Relaxed surfaces of Au (Fm-3m)

Miller indices refer to the conventional cell with roughly a = 4.1 Å. A slab's termination, or an adsorbate's site, needn't be the most stable one. Unless it was free, the lattice is the bulk crystal's, which may come from another functional.

A (111) slab with O2H added as an adsorbate (Au28HO2), relaxed in r2SCAN with the first 14 atoms held:
31
Lattice="-1.4581 7.5765 0 -7.2905 2.5255 0 0 0 21.3632" pbc="T T F"
Au 0 0 5.853
Au -4.374 2.525 5.853
Au -1.458 2.525 5.853
Au -5.832 5.051 5.853
Au -2.916 5.051 5.853
Au -7.29 7.576 5.853
Au -4.374 7.576 5.853
Au -2.916 1.684 8.252
Au -7.29 4.209 8.252
Au -4.374 4.209 8.252
Au -1.458 4.209 8.252
Au -5.832 6.735 8.252
Au -2.916 6.735 8.252
Au -7.29 9.26 8.252
Au -1.455 0.848 10.633
Au -2.918 3.346 10.623
Au -5.823 3.367 10.583
Au -7.313 5.875 10.625
Au -4.368 5.922 10.622
Au -1.458 5.882 10.573
Au -5.81 8.412 10.623
Au -4.458 2.577 12.947
Au -8.722 10.035 12.949
Au -1.32 2.558 13.022
Au -5.795 5.046 12.998
Au -2.859 4.999 12.981
Au -4.339 7.449 13.014
Au -7.257 7.579 12.985
O -2.278 1.306 14.712
O -3.427 2.058 15.207
H -3.912 1.366 15.681

A (111) slab with O2H added as an adsorbate (Au28HO2), relaxed in r2SCAN with the first 14 atoms held:
31
Lattice="-1.4581 7.5765 0 -7.2905 2.5255 0 0 0 21.3632" pbc="T T F"
Au 0 0 5.853
Au -4.374 2.525 5.853
Au -1.458 2.525 5.853
Au -5.832 5.051 5.853
Au -2.916 5.051 5.853
Au -7.29 7.576 5.853
Au -4.374 7.576 5.853
Au -2.916 1.684 8.252
Au -7.29 4.209 8.252
Au -4.374 4.209 8.252
Au -1.458 4.209 8.252
Au -5.832 6.735 8.252
Au -2.916 6.735 8.252
Au -7.29 9.26 8.252
Au -1.459 0.868 10.636
Au -2.901 3.345 10.632
Au -5.833 3.362 10.59
Au -7.297 5.89 10.642
Au -4.375 5.89 10.576
Au -1.463 5.881 10.601
Au -5.837 8.403 10.61
Au -4.381 2.516 12.997
Au -1.477 2.463 13.027
Au -5.794 4.995 12.966
Au -2.924 5.072 12.965
Au -4.4 7.523 12.992
Au -7.261 7.595 12.994
Au -8.734 10.062 12.985
O -1.172 2.753 15.103
O -7.874 6.559 15.355
H -1.348 4.55 15.654
